Relaxed structures from a DFT study of these cases:
- an O vacancy with added N near the interface of amorphous Al2O3 on amorphous InGaZn4O7
- an O vacancy near the interface of amorphous Al2O3 on amorphous InGaZn4O7

They can include metastable forms and reference structures, such as a clean host or a free molecule. Learned potentials proposed many of the starting structures, and made any amorphous part.

A periodic cell (Al52Ga11In11NO154Zn44, charge -1), relaxed in HSE06:
273
Lattice="11 0 0 0 11 0 0 0 25.5228" pbc="T T T"
Al 3.62 1.332 0.017
Zn 3.557 4.376 0.037
Zn 0.556 1.33 0.173
O 5.507 3.868 0.174
O 8.562 7.747 0.165
Al 10.681 4.574 0.326
Zn 2.23 6.97 0.373
Zn 10.514 7.893 0.435
Zn 5.088 8.622 0.366
Ga 6.647 0.481 0.502
O 7.008 9.714 0.561
In 7.572 5.814 0.669
O 3.201 8.832 0.763
Zn 8.623 2.267 1.427
O 2.991 5.599 1.417
O 6.005 7.191 1.415
O 3.958 1.835 1.68
O 10.441 1.532 1.817
O 6.873 1.338 2.108
O 7.771 3.954 2.054
O 10.864 4.459 2.11
O 0.875 7.585 2.093
In 7.752 8.441 2.097
In 5.718 3.171 2.261
Zn 4.459 6.503 2.372
O 8.632 6.563 2.534
Zn 1.359 5.682 2.563
Zn 2.373 8.9 2.606
Zn 10.758 10.869 2.798
O 9.545 9.346 2.919
Ga 3.065 0.943 3.049
O 1.7 10.68 2.973
Zn 0.338 2.765 3.142
O 4.853 4.847 3.291
Zn 10.496 7.692 3.539
In 8.941 4.801 3.62
O 3.803 7.908 3.6
O 6.964 9.581 3.612
O 2.181 2.435 3.779
O 4.404 0.005 3.863
Zn 6.306 0.637 3.873
O 5.574 2.531 4.349
O 1.962 5.456 4.43
Zn 5.309 8.913 4.428
In 3.423 3.839 4.646
Ga 8.641 10 4.566
O 10.207 3.362 4.672
O 10.275 0.143 4.764
Zn 5.757 5.67 4.807
O 0.906 8.363 4.862
O 9.966 6.268 4.98
Zn 2.598 7.321 5.047
O 7.584 4.989 5.263
Zn 0.943 10.287 5.343
O 7.693 0.413 5.354
O 6.329 7.329 5.521
In 0.386 4.804 5.706
O 8.917 8.584 5.708
Zn 4.262 0.393 5.768
Zn 9.43 1.54 5.922
Ga 8.101 6.834 5.872
O 4.651 4.609 6.071
O 2.415 0.187 6.24
In 6.453 3.187 6.181
O 5.186 9.72 6.185
O 1.831 3.567 6.62
In 10.706 7.896 6.585
O 3.249 7.765 6.8
Zn 6.684 10.789 6.94
O 5.392 1.433 7.013
Zn 1.545 1.65 7.043
O 8.204 2.45 7.151
Zn 5.316 8.114 7.213
O 0.557 6.138 7.373
O 0.64 9.525 7.394
O 10.713 1.467 7.566
Zn 2.689 9.547 7.551
O 8.727 6.89 7.682
Zn 4.693 5.093 7.955
O 6.264 4.037 8.178
Zn 2.359 6.748 8.155
Zn 9.721 2.855 8.55
Ga 1.967 3.845 8.484
O 5.582 6.751 8.524
O 6.843 9.64 8.482
Zn 4.266 1.205 8.586
Zn 0.02 10.855 8.659
Zn 7.035 2.386 8.818
Zn 7.291 5.634 8.841
O 2.574 2.143 8.876
Zn 10.206 5.714 8.892
O 3.863 10.324 8.912
O 3.103 5.146 9.033
In 8.415 8.484 9.176
O 0.346 3.992 9.3
O 8.764 4.474 9.357
O 2.174 7.981 9.571
O 9.511 10.165 9.726
O 5.721 1.429 9.933
O 8.588 2.06 10.112
O 10.321 7.234 10.102
Zn 5.722 10.219 10.084
O 1.17 0.02 10.256
O 7.514 7.085 10.414
Zn 5.527 7.257 10.398
In 2.846 9.65 10.681
Ga 8.543 0.379 10.841
Ga 1.018 7.336 10.83
In 2.165 1.735 10.979
Ga 8.438 3.714 11.131
O 4.724 8.818 11.208
Zn 0.378 4.416 11.287
Zn 3.436 5.133 11.319
Ga 5.422 2.512 11.381
O 3.72 3.213 11.433
O 6.623 3.93 11.375
Zn 10.797 10.02 11.422
O 7.16 10.39 11.404
O 1.648 5.807 11.625
Zn 8.957 6.959 11.736
O 3.529 0.353 11.76
O 9.607 4.997 11.847
O 1.197 8.79 11.95
O 4.954 6.152 11.972
O 0.684 2.686 12.088
O 9.748 0.415 12.22
O 9.431 8.639 12.635
Zn 6.498 5.332 12.81
O 8.496 2.696 12.917
Zn 4.734 7.878 12.982
O 5.66 1.679 13.121
Ga 10.201 1.982 13.101
Zn 7.785 9.594 13.057
Al 4.138 0.611 13.367
O 8.033 6.263 13.65
Zn 0.082 8.531 13.651
Zn 9.774 5.386 13.82
O 3.039 7.629 13.93
O 3.146 1.754 14.139
Ga 7.139 2.447 14.128
Zn 1.536 2.83 14.136
Zn 4.316 3.31 14.098
O 6.325 8.332 14.116
O 2.769 4.522 14.192
O 0.327 6.712 14.336
O 4.249 10.082 14.28
O 0.2 1.333 14.423
O 10.64 3.84 14.433
O 6.21 4.086 14.359
Al 2.158 6.185 14.437
O 7.208 10.633 14.63
O 1.213 9.726 14.722
Al 2.844 9.085 14.918
Al 7.562 7.349 15.001
Al 5.759 9.778 15.259
Al 0.366 0.059 15.529
O 7.809 1.894 15.785
O 8.957 7.965 15.873
Al 8.107 0.182 16.003
O 9.724 10.506 15.985
O 4.591 3.194 16.147
Al 5.937 4.767 16.076
O 4.409 5.646 16.09
Al 10.843 3.899 16.157
Al 3.002 4.386 16.239
Al 0.29 6.727 16.198
O 1.547 3.232 16.287
N 1.929 6.011 16.254
O 6.88 6.362 16.274
O 5.346 0.18 16.559
O 10.056 5.515 16.609
O 3.185 8.765 16.567
O 6.262 8.876 16.707
O 0.957 0.524 17.038
O 7.398 4.153 16.995
Al 9.743 9.034 16.973
Al 4.852 1.775 17.147
O 0.339 8.281 17.091
O 9.901 2.949 17.24
Al 8.008 2.567 17.518
Al 8.498 5.425 17.529
Al 3.43 6.349 17.493
Al 1.628 1.985 17.555
O 7.722 10.953 17.74
Al 6.377 7.455 17.815
Al 1.969 8.73 17.801
O 3.298 1.529 17.98
Al 6.052 10.221 17.97
O 3.203 4.59 18.063
O 6.187 2.333 18.228
O 4.992 6.562 18.475
O 7.731 6.603 18.619
O 2.47 7.288 18.657
O 9.505 9.444 18.695
O 2.181 10.062 18.906
O 8.831 1.879 19.038
O 1.099 2.913 18.964
Al 10.208 3.097 19.091
O 9.14 4.578 19.09
O 5.992 8.821 19.104
Al 8.941 0.126 19.235
O 5.081 0.124 19.33
Al 3.318 0.346 19.293
Al 2.532 4.13 19.594
Al 5.742 3.074 19.741
O 6.439 4.666 20.082
O 1.142 5.307 20.058
Al 5.187 5.91 20.093
Al 10.013 8.498 20.076
O 3.957 3.031 20.19
Al 8.169 5.622 20.155
O 0.73 8.408 20.224
O 10.679 0.259 20.3
Al 2.016 6.985 20.338
O 9.349 6.982 20.472
Al 1.176 10.149 20.466
Al 5.046 8.618 20.58
O 7.776 10.816 20.568
O 3.58 5.534 20.668
Al 6.115 0.31 20.837
O 2.459 0.415 20.845
O 10.502 3.056 20.946
O 3.329 8.315 21.007
O 5.957 2.032 21.167
O 5.854 7.135 21.207
Al 0.531 4.404 21.416
Al 10.743 1.454 21.67
O 9.512 9.177 21.654
O 5.318 9.97 21.663
Al 4.341 2.572 21.892
O 2.132 3.789 22.026
O 8.353 5.549 22.025
O 1.836 6.626 22.144
Al 9.03 7.295 22.189
Al 8.423 10.492 22.236
O 0.948 10.075 22.408
O 9.241 1.136 22.54
Al 3.269 5.31 22.509
Al 2.348 0.313 22.623
O 3.981 1.118 22.819
O 4.708 4.043 22.848
Al 2.99 8.039 22.761
O 1.067 1.626 22.932
O 6.854 0.296 23.025
O 10.757 4.834 22.964
O 7.635 7.917 23.017
Al 5.978 7.193 23.088
O 4.215 6.789 23.181
Al 8.934 4.591 23.344
O 10.434 7.488 23.279
O 7.548 3.371 23.41
Al 10.618 9.297 23.387
Al 5.081 10.537 23.388
O 3.272 9.813 23.486
Al 7.898 1.651 23.557
Al 0.815 6.349 23.655
Al 1.635 3.264 23.755
O 8.974 9.938 23.901
Al 6.039 4.203 24.021
O 2.266 5.074 24.087
O 5.755 8.842 24.087
O 6.543 5.859 24.223
O 1.936 7.849 24.22
Al 7.703 8.879 24.547
O 3 2.726 24.758
Al 2.119 9.552 24.99
O 5.05 0.383 25.091
O 0.38 3.157 25.082
O 9.068 4.736 25.124
O 0.3 9.515 25.099
O 8.014 1.466 25.278
O 2.171 0.313 25.43
O 0.34 6.141 25.423

A periodic cell (Al52Ga11In11NO154Zn44, charge -1), relaxed in HSE06:
273
Lattice="11 0 0 0 11 0 0 0 25.5228" pbc="T T T"
Zn 3.554 4.378 0.051
Zn 0.561 1.328 0.179
O 5.514 3.892 0.183
O 8.559 7.731 0.158
Al 10.683 4.567 0.33
Zn 2.207 7 0.415
Zn 5.085 8.614 0.367
Ga 6.648 0.468 0.513
Zn 10.503 7.888 0.461
O 7.008 9.701 0.557
In 7.562 5.796 0.682
O 3.204 8.851 0.761
Zn 8.616 2.255 1.43
O 2.975 5.601 1.412
O 5.99 7.178 1.409
O 3.956 1.823 1.652
O 10.432 1.519 1.8
O 6.871 1.323 2.111
O 7.761 3.939 2.051
O 10.856 4.449 2.111
O 0.875 7.581 2.093
In 7.739 8.425 2.095
In 5.711 3.156 2.268
Zn 4.448 6.49 2.377
O 8.606 6.544 2.522
Zn 1.348 5.669 2.569
Zn 2.374 8.912 2.611
Zn 10.758 10.849 2.785
O 9.535 9.329 2.896
O 1.698 10.697 2.859
Ga 3.06 0.941 3.028
Zn 0.32 2.744 3.138
O 4.816 4.821 3.281
Zn 10.486 7.686 3.541
In 8.924 4.786 3.616
O 3.788 7.904 3.589
O 6.949 9.578 3.595
O 2.169 2.429 3.748
O 4.378 0.003 3.868
Zn 6.286 0.628 3.884
O 5.603 2.514 4.334
O 1.944 5.459 4.431
Zn 5.307 8.889 4.424
Ga 8.625 9.992 4.545
O 10.259 0.13 4.735
O 10.176 3.332 4.66
In 3.374 3.829 4.665
Zn 5.734 5.632 4.79
O 9.957 6.246 4.947
O 0.876 8.362 4.859
Zn 2.571 7.332 5.035
O 7.57 4.982 5.255
O 7.691 0.402 5.352
Zn 0.873 10.266 5.411
O 6.28 7.303 5.494
In 0.356 4.785 5.689
O 8.884 8.551 5.662
Zn 4.226 0.334 5.786
Zn 9.408 1.534 5.903
Ga 8.051 6.821 5.856
O 4.651 4.566 6.055
In 6.435 3.161 6.18
O 5.215 9.704 6.176
O 2.383 0.141 6.258
O 1.8 3.525 6.557
In 10.654 7.865 6.573
O 3.222 7.797 6.776
Zn 6.684 10.785 6.944
O 5.371 1.414 6.999
Zn 1.52 1.623 7.033
O 8.183 2.433 7.157
Zn 5.262 8.095 7.199
O 0.508 6.119 7.351
O 0.55 9.52 7.375
O 10.681 1.443 7.537
Zn 2.609 9.519 7.625
O 8.684 6.876 7.658
Zn 4.682 5.063 7.947
Zn 2.333 6.744 8.11
O 6.258 4.028 8.173
Ga 1.933 3.835 8.434
Zn 9.693 2.839 8.534
O 5.561 6.743 8.514
O 6.851 9.653 8.494
Zn 4.254 1.216 8.578
Zn 10.972 10.855 8.654
O 2.542 2.131 8.834
Zn 7.02 2.387 8.832
Zn 7.268 5.632 8.837
O 3.05 5.15 8.865
Zn 10.173 5.695 8.87
O 3.847 10.342 8.923
O 0.295 3.946 9.235
In 8.393 8.457 9.181
O 8.731 4.472 9.375
O 2.1 8.082 9.447
O 9.475 10.158 9.723
O 5.699 1.438 9.939
O 10.271 7.249 10.047
O 8.579 2.061 10.127
Zn 5.712 10.204 10.068
O 1.131 0.019 10.245
O 7.476 7.072 10.428
Zn 5.466 7.169 10.402
Ga 0.997 7.348 10.721
In 2.826 9.66 10.682
Ga 8.512 0.371 10.827
In 2.139 1.738 10.934
Ga 8.424 3.715 11.146
Zn 0.33 4.406 11.223
O 4.702 8.799 11.163
Ga 5.382 2.523 11.383
O 3.679 3.191 11.379
O 6.613 3.912 11.425
O 1.608 5.783 11.385
Zn 10.76 9.967 11.39
O 7.115 10.429 11.429
Zn 8.929 6.96 11.748
O 3.451 0.348 11.814
Zn 3.338 5.083 11.849
O 9.588 4.999 11.865
O 1.213 8.755 11.905
O 0.659 2.688 12.072
O 4.967 6.166 12.062
O 9.725 0.375 12.211
O 9.442 8.663 12.579
Zn 6.517 5.315 12.846
Zn 4.842 7.973 12.938
O 8.521 2.687 12.954
Ga 10.207 1.921 13.065
Zn 7.831 9.643 13.056
O 5.609 1.705 13.155
Al 4.072 0.658 13.4
Zn 0.141 8.53 13.608
O 8.017 6.268 13.675
O 2.962 4.621 13.836
Zn 9.845 5.447 13.823
O 3.225 7.651 14.017
Ga 7.158 2.393 14.143
Zn 1.517 2.932 14.074
O 6.381 8.437 14.096
O 3.099 1.809 14.205
Zn 4.348 3.28 14.195
O 4.255 10.152 14.34
O 0.182 1.374 14.445
O 6.228 4.041 14.418
O 0.068 6.854 14.42
O 10.781 3.933 14.483
O 7.24 10.737 14.627
O 1.282 9.766 14.684
Al 2.966 6.111 14.777
Al 7.528 7.365 14.998
Al 2.886 9.112 14.95
Al 5.8 9.858 15.248
Al 0.391 0.061 15.503
O 7.857 1.921 15.832
Al 8.159 0.201 16.026
O 4.311 5.615 15.978
O 8.778 7.994 16.03
O 9.756 10.483 15.964
Al 5.969 4.787 16.074
Al 0.364 6.728 16.129
Al 10.942 3.967 16.202
O 6.671 6.43 16.198
O 4.591 3.233 16.276
N 1.949 5.873 16.271
O 1.606 3.169 16.354
Al 3.016 4.242 16.541
O 5.374 0.234 16.583
O 3.143 8.64 16.592
O 10.153 5.554 16.71
O 6.177 8.92 16.701
O 0.973 0.458 17.045
O 7.462 4.237 16.992
Al 9.748 9.023 16.981
O 0.352 8.271 17.068
Al 4.889 1.778 17.238
O 9.956 3.023 17.272
Al 8.056 2.63 17.517
Al 3.381 6.398 17.549
Al 1.614 1.909 17.618
Al 8.634 5.41 17.617
O 7.748 10.923 17.748
Al 6.379 7.469 17.762
Al 1.928 8.76 17.834
O 3.31 1.527 18.029
Al 6.068 10.227 17.978
O 3.257 4.638 18.222
O 6.24 2.386 18.258
O 4.98 6.566 18.429
O 7.723 6.587 18.579
O 2.413 7.301 18.685
O 9.562 9.469 18.703
O 2.212 10.076 18.939
O 8.87 1.878 19.012
O 1.124 2.889 19.013
Al 10.238 3.1 19.125
O 5.994 8.818 19.101
Al 8.961 0.129 19.231
O 9.151 4.577 19.167
O 5.125 0.158 19.347
Al 3.356 0.351 19.353
Al 2.551 4.122 19.748
Al 5.782 3.085 19.784
O 6.439 4.692 20.092
O 1.125 5.322 20.077
Al 5.176 5.923 20.067
Al 10.02 8.524 20.092
O 3.998 3.007 20.237
Al 8.139 5.652 20.176
O 10.711 0.276 20.32
O 0.735 8.428 20.253
Al 1.99 6.999 20.368
O 9.312 7.021 20.463
Al 1.194 10.164 20.509
Al 5.058 8.62 20.582
O 7.812 10.817 20.575
O 3.591 5.533 20.692
Al 6.16 0.311 20.874
O 2.49 0.407 20.893
O 10.494 3.062 20.97
O 3.341 8.306 21.01
O 6.015 2.04 21.199
O 5.862 7.13 21.191
Al 0.497 4.428 21.433
Al 10.756 1.464 21.691
O 9.539 9.191 21.675
O 5.329 9.969 21.66
Al 4.401 2.553 21.932
O 2.123 3.814 21.981
O 8.366 5.565 22.031
O 1.841 6.636 22.157
Al 9.04 7.308 22.196
Al 8.447 10.494 22.252
O 0.957 10.09 22.447
Al 3.28 5.315 22.523
O 9.255 1.14 22.559
Al 2.36 0.32 22.677
O 4.012 1.108 22.845
Al 3.007 8.036 22.771
O 1.086 1.651 22.928
O 4.717 4.043 22.86
O 6.866 0.291 23.006
O 10.749 4.845 22.983
O 7.638 7.937 23
Al 5.992 7.192 23.083
O 4.231 6.784 23.182
O 10.444 7.49 23.283
O 7.547 3.376 23.41
Al 8.925 4.605 23.361
Al 10.626 9.297 23.414
Al 5.092 10.515 23.396
O 3.294 9.793 23.482
Al 7.899 1.656 23.559
Al 1.644 3.273 23.749
Al 0.823 6.354 23.673
O 8.981 9.938 23.919
Al 6.045 4.211 24.034
O 2.265 5.065 24.073
O 5.762 8.832 24.086
O 6.569 5.862 24.208
O 1.948 7.842 24.23
Al 7.708 8.872 24.552
O 3.026 2.74 24.735
Al 2.124 9.547 24.985
O 5.06 0.366 25.089
O 0.401 3.159 25.086
O 9.066 4.725 25.136
O 0.307 9.501 25.122
O 2.174 0.33 25.319
O 8 1.463 25.275
O 0.339 6.138 25.43
Al 3.632 1.332 25.508

A periodic cell (Al52Ga11In11O155Zn44), relaxed in r2SCAN:
273
Lattice="11 0 0 0 11 0 0 0 25.5228" pbc="T T T"
Al 3.622 1.399 0.034
O 5.551 3.906 0.141
Zn 3.612 4.428 0.062
O 8.586 7.765 0.179
Zn 0.57 1.361 0.285
Al 10.743 4.606 0.441
Zn 5.087 8.66 0.436
Ga 6.628 0.509 0.542
Zn 2.235 7.043 0.452
Zn 10.521 7.91 0.526
O 7.013 9.743 0.611
In 7.555 5.796 0.698
O 3.203 8.892 0.8
O 3.001 5.619 1.431
O 6.003 7.204 1.422
Zn 8.612 2.299 1.467
O 3.937 1.893 1.693
O 10.403 1.539 1.844
O 6.86 1.363 2.141
O 7.728 3.965 2.067
O 0.898 7.595 2.087
In 7.749 8.42 2.148
O 10.888 4.482 2.205
In 5.682 3.18 2.299
Zn 4.48 6.498 2.403
O 8.671 6.547 2.527
Zn 1.406 5.685 2.641
Zn 2.377 8.901 2.688
Zn 10.718 10.868 2.811
Ga 3.05 0.941 3.046
O 9.552 9.31 2.961
O 1.67 10.679 2.979
Zn 0.329 2.746 3.199
O 4.862 4.848 3.332
Zn 10.516 7.649 3.542
In 8.936 4.784 3.642
O 3.798 7.881 3.625
O 6.959 9.544 3.674
Zn 6.33 0.56 3.836
O 2.15 2.396 3.818
O 4.415 10.93 3.753
O 5.413 2.443 4.422
Zn 5.24 8.956 4.448
O 1.951 5.436 4.492
Ga 8.669 9.972 4.624
O 10.157 3.302 4.712
In 3.415 3.809 4.707
O 10.298 0.115 4.789
Zn 5.732 5.765 4.825
O 0.968 8.359 4.817
O 9.946 6.307 5.016
Zn 2.627 7.248 5.094
Zn 1.045 10.3 5.239
O 7.672 0.402 5.337
O 7.55 5.001 5.262
Zn 4.353 0.613 5.617
O 6.361 7.394 5.563
Zn 9.423 1.581 5.818
In 0.349 4.778 5.778
Ga 8.14 6.842 5.892
O 8.928 8.636 5.872
O 2.508 0.268 6.122
In 6.455 3.246 6.149
O 4.678 4.661 6.089
O 4.994 9.774 6.211
In 10.799 7.936 6.578
O 1.887 3.56 6.669
O 3.317 7.685 6.832
Zn 1.512 1.654 6.888
Zn 6.64 10.751 6.875
O 5.441 1.433 7.076
O 8.179 2.408 7.093
Zn 5.374 8.114 7.224
Zn 2.953 9.607 7.304
O 0.602 6.16 7.448
O 0.873 9.496 7.382
O 10.732 1.447 7.531
O 8.688 6.777 7.716
Zn 4.688 5.085 7.956
O 6.238 3.973 8.229
Zn 2.379 6.778 8.207
Zn 9.682 2.81 8.398
O 6.717 9.543 8.387
Zn 4.188 1.121 8.517
Ga 1.973 3.783 8.53
Zn 0.064 10.795 8.532
O 5.575 6.724 8.552
Zn 6.911 2.196 8.662
Zn 7.291 5.573 8.749
Zn 10.29 5.642 8.884
O 2.584 2.09 8.958
O 3.814 10.256 8.96
O 3.134 5.071 9.115
In 8.286 8.382 9.081
O 8.821 4.404 9.19
O 0.451 3.951 9.515
O 9.495 10.025 9.566
O 5.635 1.316 9.907
O 2.42 7.6 9.905
O 8.555 1.939 9.997
Zn 5.639 10.155 10.005
O 1.088 10.865 10.212
O 10.399 6.996 10.271
O 7.511 6.953 10.411
Zn 5.53 7.237 10.412
Ga 8.496 0.234 10.643
In 2.796 9.542 10.706
Ga 8.409 3.629 10.848
In 2.022 1.609 10.924
Ga 1.053 7.139 10.996
Zn 3.495 5.15 11.054
O 4.74 8.809 11.238
Zn 10.697 9.779 11.222
Ga 5.393 2.4 11.332
O 6.637 3.775 11.303
O 7.134 10.261 11.267
Zn 0.414 4.271 11.464
O 3.753 3.26 11.679
Zn 8.949 6.762 11.73
O 9.567 4.72 11.782
O 3.249 0.278 11.94
O 4.891 6.102 12.014
O 1.087 8.691 11.968
O 9.626 0.15 12.121
O 1.722 5.693 12.092
O 0.629 2.464 12.237
Zn 6.372 5.107 12.704
O 9.265 8.46 12.664
O 5.546 1.502 13.014
Ga 10.077 1.631 13.024
Zn 4.771 7.9 12.977
Zn 7.716 9.611 12.994
O 8.473 2.564 13.112
Al 4.014 0.622 13.463
O 7.941 5.938 13.492
Zn 10.908 8.561 13.611
Zn 4.163 3.516 13.666
Zn 9.184 4.453 13.682
O 3 7.772 13.736
Al 2.127 6.252 13.805
Ga 7.019 1.946 14.119
O 6.398 8.337 14.094
Zn 1.351 2.491 14.204
O 3.185 1.933 14.313
O 6.157 3.81 14.302
O 10.831 3.984 14.436
O 4.157 10.119 14.412
O 0.642 6.846 14.54
O 0.993 9.857 14.537
O 7.03 10.807 14.518
O 10.816 1.318 14.632
O 2.977 4.899 14.622
Al 7.55 7.113 14.742
Al 2.618 9.144 14.818
Al 5.697 9.638 15.319
O 9.066 7.653 15.513
Al 0.06 10.908 15.632
O 7.7 1.826 15.875
Al 10.657 6.978 15.938
Al 6.268 4.482 15.979
O 6.649 6.214 15.966
O 4.188 6.987 16.03
O 9.461 10.25 16.048
Al 7.885 0.032 16.102
Al 10.832 3.821 16.145
Al 3.079 4.121 16.205
O 1.563 3.19 16.287
O 4.728 3.424 16.38
O 5.017 8.157 16.459
O 2.51 8.95 16.481
O 5.407 0.142 16.689
O 10.284 5.44 16.696
O 7.131 9.254 16.727
O 0.745 0.502 17.078
O 7.643 4.169 17.078
Al 9.09 8.742 17.105
Al 4.899 1.793 17.227
O 10.925 8.164 17.227
O 9.96 2.893 17.315
Al 1.553 1.895 17.567
Al 8.037 2.407 17.606
Al 8.759 5.44 17.642
Al 6.413 7.548 17.552
Al 3.663 6.633 17.683
O 3 4.963 17.752
O 7.745 0.375 17.919
O 3.273 1.501 17.922
O 8.157 7.098 17.903
Al 1.554 8.774 17.855
Al 6.198 10.395 18.159
O 6.205 2.431 18.272
O 5.26 6.414 18.459
O 2.431 7.393 18.615
O 9.292 9.545 18.763
O 1.192 3.011 18.908
O 2.057 10.095 18.93
O 5.895 8.833 18.96
Al 10.284 3.159 19.143
O 9.285 4.733 19.208
Al 3.287 0.309 19.29
O 8.854 2.067 19.26
O 5.075 0.194 19.435
Al 8.967 0.264 19.354
Al 2.564 4.283 19.411
Al 5.813 3.171 19.784
O 4.007 3.251 20.004
Al 9.853 8.515 20.038
O 1.199 5.348 20.051
O 0.607 8.406 20.147
O 6.62 4.758 20.162
Al 5.315 5.982 20.167
O 10.649 0.333 20.331
Al 2.015 7.07 20.338
Al 8.301 5.444 20.468
O 8.952 7.098 20.454
Al 1.105 10.181 20.497
O 3.631 5.679 20.565
Al 5.039 8.715 20.555
O 7.723 10.899 20.619
O 2.415 0.483 20.829
Al 6.089 0.443 21.038
O 10.63 3.114 20.959
O 3.29 8.409 20.974
O 5.877 2.178 21.21
O 5.886 7.262 21.212
Al 0.719 4.398 21.448
Al 10.748 1.512 21.721
O 9.507 9.206 21.665
O 5.302 9.998 21.703
Al 4.156 2.744 21.841
O 2.341 3.761 22.018
O 1.858 6.655 22.127
O 8.592 5.546 22.198
Al 9.021 7.37 22.245
Al 8.418 10.526 22.259
O 0.939 10.107 22.396
Al 3.346 5.408 22.517
Al 2.35 0.385 22.622
O 9.236 1.191 22.561
O 3.97 1.206 22.747
O 4.777 4.186 22.76
Al 2.984 8.135 22.763
O 6.818 0.384 22.988
O 1.073 1.701 22.951
O 10.95 4.731 23.031
O 4.227 6.902 23.138
Al 5.976 7.299 23.139
O 7.634 7.983 23.059
O 10.483 7.503 23.249
O 7.616 3.425 23.419
Al 10.63 9.325 23.429
Al 5.054 10.574 23.434
Al 9.112 4.519 23.479
O 3.256 9.888 23.492
Al 7.891 1.697 23.593
Al 0.884 6.391 23.702
Al 1.652 3.339 23.817
O 8.973 9.985 23.918
Al 6.075 4.264 23.991
O 2.335 5.135 24.07
O 5.746 8.913 24.134
O 6.541 5.929 24.208
O 1.966 7.89 24.235
Al 7.722 8.92 24.615
O 3.077 2.793 24.719
Al 2.123 9.604 25.038
O 5.042 0.438 25.091
O 0.306 9.533 25.121
O 0.465 3.198 25.189
O 9.135 4.715 25.217
O 7.997 1.485 25.302
O 2.174 0.377 25.427
O 0.369 6.165 25.439
